Relaxed structures from a DFT study of CF3C(O)CHC(CF)O adsorbed on Ru(0001)

They can include metastable forms and reference structures, such as a clean host or a free molecule. Learned potentials proposed many of the starting structures, and made any amorphous part.

A slab (C5F4HO2Ru100), relaxed in rev-vdW-DF2 with the first 50 atoms held:
112
Lattice="13.5531 0 0 -6.7765 11.7373 0 0 0 25" pbc="T T F"
Ru 0 1.565 6
Ru 2.711 1.565 6
Ru 5.421 1.565 6
Ru 8.132 1.565 6
Ru 10.842 1.565 6
Ru -1.355 3.912 6
Ru 1.355 3.912 6
Ru 4.066 3.912 6
Ru 6.777 3.912 6
Ru 9.487 3.912 6
Ru -2.711 6.26 6
Ru 0 6.26 6
Ru 2.711 6.26 6
Ru 5.421 6.26 6
Ru 8.132 6.26 6
Ru -4.066 8.607 6
Ru -1.355 8.607 6
Ru 1.355 8.607 6
Ru 4.066 8.607 6
Ru 6.776 8.607 6
Ru -5.421 10.955 6
Ru -2.711 10.955 6
Ru 0 10.955 6
Ru 2.711 10.955 6
Ru 5.421 10.955 6
Ru 1.355 0.782 8.138
Ru 4.066 0.782 8.138
Ru 6.777 0.782 8.138
Ru 9.487 0.782 8.138
Ru 12.198 0.782 8.138
Ru 0 3.13 8.138
Ru 2.711 3.13 8.138
Ru 5.421 3.13 8.138
Ru 8.132 3.13 8.138
Ru 10.843 3.13 8.138
Ru -1.355 5.477 8.138
Ru 1.355 5.477 8.138
Ru 4.066 5.477 8.138
Ru 6.777 5.477 8.138
Ru 9.487 5.477 8.138
Ru -2.711 7.825 8.138
Ru 0 7.825 8.138
Ru 2.711 7.825 8.138
Ru 5.421 7.825 8.138
Ru 8.132 7.825 8.138
Ru -4.066 10.172 8.138
Ru -1.355 10.172 8.138
Ru 1.355 10.172 8.138
Ru 4.066 10.172 8.138
Ru 6.777 10.172 8.138
Ru -4.084 8.622 10.242
Ru 0.001 1.571 10.282
Ru 2.713 1.565 10.282
Ru 5.423 1.567 10.276
Ru 8.129 1.565 10.274
Ru 10.84 1.569 10.277
Ru -1.355 3.921 10.264
Ru 1.35 3.914 10.274
Ru 4.07 3.911 10.269
Ru 6.773 3.91 10.27
Ru 9.491 3.919 10.283
Ru -2.711 6.263 10.28
Ru -0.014 6.263 10.292
Ru 2.717 6.264 10.272
Ru 5.424 6.257 10.279
Ru 8.133 6.265 10.28
Ru -1.352 8.61 10.273
Ru 1.361 8.61 10.275
Ru 4.068 8.608 10.281
Ru 6.771 8.607 10.275
Ru -5.425 10.962 10.274
Ru -2.71 10.954 10.275
Ru -0.001 10.957 10.274
Ru 2.71 10.957 10.278
Ru 5.421 10.955 10.273
Ru 1.355 0.778 12.338
Ru 4.073 0.773 12.339
Ru 6.779 0.781 12.343
Ru 9.484 0.782 12.339
Ru 12.193 0.779 12.34
Ru -0.009 3.083 12.34
Ru 2.725 3.101 12.33
Ru 5.425 3.128 12.342
Ru 8.128 3.124 12.334
Ru 10.825 3.095 12.339
Ru 9.44 5.443 12.35
Ru 1.413 5.47 12.342
Ru 4.107 5.483 12.326
Ru 6.781 5.474 12.335
Ru 2.752 7.85 12.332
Ru 5.427 7.821 12.341
Ru 8.105 7.84 12.33
Ru -4.064 10.171 12.335
Ru -1.362 10.187 12.337
Ru 1.362 10.193 12.335
Ru 4.07 10.175 12.339
Ru 6.779 10.175 12.337
Ru 0.025 7.841 12.376
Ru -2.746 7.874 12.371
Ru -1.36 5.443 12.529
C -2.417 6.759 13.978
O 1.585 5.113 14.403
C -1.038 6.505 14.415
O -0.124 7.457 14.385
C -0.785 5.113 14.765
F -3.394 6.171 14.794
C 0.54 4.612 14.933
H -1.59 4.565 15.256
F 1.903 2.804 15.699
F -0.256 2.63 16.017
C 0.782 3.497 15.968
F 0.918 4.046 17.201

A slab (C5F4HO2Ru100), relaxed in rev-vdW-DF2 with the first 50 atoms held:
112
Lattice="13.5531 0 0 -6.7765 11.7373 0 0 0 25" pbc="T T F"
Ru 0 1.565 6
Ru 2.711 1.565 6
Ru 5.421 1.565 6
Ru 8.132 1.565 6
Ru 10.842 1.565 6
Ru -1.355 3.912 6
Ru 1.355 3.912 6
Ru 4.066 3.912 6
Ru 6.777 3.912 6
Ru 9.487 3.912 6
Ru -2.711 6.26 6
Ru 0 6.26 6
Ru 2.711 6.26 6
Ru 5.421 6.26 6
Ru 8.132 6.26 6
Ru -4.066 8.607 6
Ru -1.355 8.607 6
Ru 1.355 8.607 6
Ru 4.066 8.607 6
Ru 6.776 8.607 6
Ru -5.421 10.955 6
Ru -2.711 10.955 6
Ru 0 10.955 6
Ru 2.711 10.955 6
Ru 5.421 10.955 6
Ru 1.355 0.782 8.138
Ru 4.066 0.782 8.138
Ru 6.777 0.782 8.138
Ru 9.487 0.782 8.138
Ru 12.198 0.782 8.138
Ru 0 3.13 8.138
Ru 2.711 3.13 8.138
Ru 5.421 3.13 8.138
Ru 8.132 3.13 8.138
Ru 10.843 3.13 8.138
Ru -1.355 5.477 8.138
Ru 1.355 5.477 8.138
Ru 4.066 5.477 8.138
Ru 6.777 5.477 8.138
Ru 9.487 5.477 8.138
Ru -2.711 7.825 8.138
Ru 0 7.825 8.138
Ru 2.711 7.825 8.138
Ru 5.421 7.825 8.138
Ru 8.132 7.825 8.138
Ru -4.066 10.172 8.138
Ru -1.355 10.172 8.138
Ru 1.355 10.172 8.138
Ru 4.066 10.172 8.138
Ru 6.777 10.172 8.138
Ru 2.716 1.55 10.243
Ru 10.83 1.565 10.248
Ru 1.339 3.914 10.25
Ru -0.012 1.56 10.274
Ru 5.424 1.564 10.278
Ru 8.13 1.567 10.279
Ru -1.373 3.916 10.275
Ru 4.08 3.923 10.258
Ru 6.773 3.91 10.287
Ru 9.481 3.914 10.284
Ru -2.713 6.267 10.277
Ru -0.002 6.269 10.273
Ru 2.71 6.261 10.282
Ru 5.424 6.266 10.282
Ru 8.129 6.26 10.279
Ru -4.068 8.605 10.279
Ru -1.351 8.609 10.276
Ru 1.356 8.606 10.276
Ru 4.064 8.608 10.274
Ru 6.78 8.604 10.283
Ru -2.716 10.947 10.273
Ru -5.423 10.972 10.288
Ru 0 10.953 10.274
Ru 2.713 10.957 10.272
Ru 5.419 10.957 10.274
Ru 6.83 0.755 12.335
Ru 9.506 0.776 12.34
Ru 8.141 3.123 12.343
Ru 10.809 3.133 12.335
Ru -0.015 3.174 12.338
Ru 2.728 3.163 12.294
Ru -1.374 5.507 12.328
Ru 1.357 5.501 12.327
Ru 4.071 5.506 12.34
Ru 6.783 5.477 12.339
Ru 9.492 5.474 12.341
Ru -2.71 7.831 12.343
Ru -0.001 7.831 12.346
Ru 2.717 7.823 12.34
Ru 5.421 7.828 12.339
Ru 8.137 7.819 12.342
Ru -4.045 10.145 12.337
Ru 6.791 10.131 12.337
Ru -1.349 10.164 12.336
Ru 1.362 10.167 12.339
Ru 4.05 10.167 12.338
Ru 12.178 0.729 12.417
Ru 4.122 0.79 12.357
Ru 5.399 3.075 12.395
Ru 1.361 0.786 12.515
C -0.165 0.585 14.041
O 4.378 2.018 14.091
C 3.103 2.598 14.318
O 0.118 2.968 14.335
C 0.652 1.761 14.415
C 2.071 1.528 14.525
F 6.662 11.262 14.932
H 2.405 0.618 15.04
F 4.213 4.578 15.095
C 3.238 3.663 15.405
F 2.103 4.353 15.618
F 3.605 3.104 16.587

A slab (C5F4HO2Ru100), relaxed in rev-vdW-DF2 with the first 50 atoms held:
112
Lattice="13.5531 0 0 -6.7765 11.7373 0 0 0 25" pbc="T T F"
Ru 0 1.565 6
Ru 2.711 1.565 6
Ru 5.421 1.565 6
Ru 8.132 1.565 6
Ru 10.842 1.565 6
Ru -1.355 3.912 6
Ru 1.355 3.912 6
Ru 4.066 3.912 6
Ru 6.777 3.912 6
Ru 9.487 3.912 6
Ru -2.711 6.26 6
Ru 0 6.26 6
Ru 2.711 6.26 6
Ru 5.421 6.26 6
Ru 8.132 6.26 6
Ru -4.066 8.607 6
Ru -1.355 8.607 6
Ru 1.355 8.607 6
Ru 4.066 8.607 6
Ru 6.776 8.607 6
Ru -5.421 10.955 6
Ru -2.711 10.955 6
Ru 0 10.955 6
Ru 2.711 10.955 6
Ru 5.421 10.955 6
Ru 1.355 0.782 8.138
Ru 4.066 0.782 8.138
Ru 6.777 0.782 8.138
Ru 9.487 0.782 8.138
Ru 12.198 0.782 8.138
Ru 0 3.13 8.138
Ru 2.711 3.13 8.138
Ru 5.421 3.13 8.138
Ru 8.132 3.13 8.138
Ru 10.843 3.13 8.138
Ru -1.355 5.477 8.138
Ru 1.355 5.477 8.138
Ru 4.066 5.477 8.138
Ru 6.777 5.477 8.138
Ru 9.487 5.477 8.138
Ru -2.711 7.825 8.138
Ru 0 7.825 8.138
Ru 2.711 7.825 8.138
Ru 5.421 7.825 8.138
Ru 8.132 7.825 8.138
Ru -4.066 10.172 8.138
Ru -1.355 10.172 8.138
Ru 1.355 10.172 8.138
Ru 4.066 10.172 8.138
Ru 6.777 10.172 8.138
Ru 5.406 10.971 10.24
Ru 0.006 1.568 10.276
Ru 2.712 1.558 10.283
Ru 5.418 1.559 10.277
Ru 8.132 1.562 10.277
Ru 10.838 1.573 10.267
Ru -1.355 3.918 10.273
Ru 1.356 3.919 10.271
Ru 4.065 3.908 10.275
Ru 6.773 3.898 10.275
Ru 9.488 3.91 10.273
Ru 8.137 6.243 10.265
Ru -2.707 6.258 10.274
Ru -0.001 6.258 10.275
Ru 2.706 6.27 10.289
Ru 5.423 6.261 10.281
Ru -4.06 8.607 10.29
Ru -1.355 8.608 10.283
Ru 1.361 8.601 10.292
Ru 4.075 8.606 10.27
Ru 6.777 8.598 10.259
Ru -2.71 10.948 10.26
Ru -5.406 10.956 10.267
Ru -0.01 10.953 10.286
Ru 2.695 10.952 10.267
Ru 1.357 0.835 12.346
Ru 4.068 0.775 12.338
Ru 6.777 0.775 12.339
Ru 9.486 0.787 12.334
Ru 12.178 0.838 12.319
Ru 0.007 3.139 12.333
Ru 2.71 3.134 12.334
Ru 5.413 3.107 12.34
Ru 8.134 3.119 12.338
Ru 10.841 3.136 12.337
Ru 4.068 5.42 12.328
Ru 6.779 5.405 12.325
Ru -1.359 5.476 12.343
Ru 1.352 5.473 12.341
Ru 9.497 5.463 12.332
Ru -2.696 7.815 12.347
Ru 0.012 7.818 12.342
Ru 8.141 7.756 12.333
Ru -1.379 10.157 12.347
Ru 1.309 10.184 12.343
Ru 2.753 7.819 12.392
Ru 4.055 10.243 12.366
Ru 6.747 10.254 12.386
Ru 5.463 7.74 12.452
Ru -4.103 10.126 12.466
C -5.44 10.2 14.034
O 6.994 7.999 14.089
O 4.138 8.082 14.084
C 6.927 9.348 14.287
C 4.3 9.443 14.356
C 5.654 10.01 14.486
F -5.371 11.284 14.907
H 5.694 10.983 14.981
F 2.036 9.592 15.148
C 3.328 9.902 15.441
F 3.392 11.241 15.639
F 3.61 9.305 16.625

A slab (C5F4HO2Ru100), relaxed in rev-vdW-DF2 with the first 50 atoms held:
112
Lattice="13.5531 0 0 -6.7765 11.7373 0 0 0 25" pbc="T T F"
Ru 0 1.565 6
Ru 2.711 1.565 6
Ru 5.421 1.565 6
Ru 8.132 1.565 6
Ru 10.842 1.565 6
Ru -1.355 3.912 6
Ru 1.355 3.912 6
Ru 4.066 3.912 6
Ru 6.777 3.912 6
Ru 9.487 3.912 6
Ru -2.711 6.26 6
Ru 0 6.26 6
Ru 2.711 6.26 6
Ru 5.421 6.26 6
Ru 8.132 6.26 6
Ru -4.066 8.607 6
Ru -1.355 8.607 6
Ru 1.355 8.607 6
Ru 4.066 8.607 6
Ru 6.776 8.607 6
Ru -5.421 10.955 6
Ru -2.711 10.955 6
Ru 0 10.955 6
Ru 2.711 10.955 6
Ru 5.421 10.955 6
Ru 1.355 0.782 8.138
Ru 4.066 0.782 8.138
Ru 6.777 0.782 8.138
Ru 9.487 0.782 8.138
Ru 12.198 0.782 8.138
Ru 0 3.13 8.138
Ru 2.711 3.13 8.138
Ru 5.421 3.13 8.138
Ru 8.132 3.13 8.138
Ru 10.843 3.13 8.138
Ru -1.355 5.477 8.138
Ru 1.355 5.477 8.138
Ru 4.066 5.477 8.138
Ru 6.777 5.477 8.138
Ru 9.487 5.477 8.138
Ru -2.711 7.825 8.138
Ru 0 7.825 8.138
Ru 2.711 7.825 8.138
Ru 5.421 7.825 8.138
Ru 8.132 7.825 8.138
Ru -4.066 10.172 8.138
Ru -1.355 10.172 8.138
Ru 1.355 10.172 8.138
Ru 4.066 10.172 8.138
Ru 6.777 10.172 8.138
Ru 1.374 3.919 10.241
Ru -0.001 1.562 10.274
Ru 2.707 1.565 10.276
Ru 5.419 1.563 10.281
Ru 8.133 1.568 10.273
Ru 10.851 1.575 10.291
Ru -1.354 3.91 10.28
Ru 4.071 3.911 10.274
Ru 6.778 3.91 10.282
Ru 9.491 3.909 10.265
Ru -2.711 6.254 10.282
Ru 0 6.256 10.281
Ru 2.712 6.265 10.275
Ru 5.42 6.26 10.273
Ru 8.133 6.262 10.275
Ru -4.066 8.61 10.274
Ru -1.357 8.612 10.27
Ru 1.351 8.606 10.278
Ru 4.064 8.605 10.281
Ru 6.778 8.607 10.278
Ru 2.709 10.948 10.272
Ru 5.417 10.948 10.274
Ru -5.422 10.955 10.274
Ru -2.712 10.952 10.275
Ru -0.007 10.952 10.27
Ru 9.453 0.739 12.341
Ru 1.374 0.781 12.338
Ru 4.056 0.782 12.34
Ru 6.745 0.784 12.331
Ru 2.708 3.128 12.335
Ru 5.417 3.134 12.337
Ru 8.095 3.164 12.338
Ru -1.369 5.537 12.349
Ru 1.379 5.491 12.33
Ru 4.068 5.474 12.336
Ru 6.773 5.484 12.34
Ru 9.462 5.51 12.338
Ru -2.712 7.832 12.335
Ru -0.003 7.822 12.335
Ru 2.704 7.821 12.341
Ru 5.422 7.821 12.339
Ru 8.134 7.828 12.341
Ru 1.339 10.133 12.325
Ru 4.068 10.124 12.332
Ru -4.071 10.171 12.344
Ru -1.361 10.17 12.341
Ru 6.79 10.155 12.335
Ru 12.201 0.751 12.376
Ru 0.062 3.134 12.374
Ru 10.817 3.153 12.531
C -1.068 3.406 13.98
O 9.058 0.764 14.402
O 11.941 1.071 14.385
C 11.575 2.339 14.415
C 10.244 2.817 14.767
F -1.086 4.545 14.797
C 9.145 1.921 14.93
H 10.172 3.788 15.257
F 6.881 1.678 15.661
C 8.053 2.271 15.958
F 7.849 3.606 16.035
F 8.437 1.841 17.186
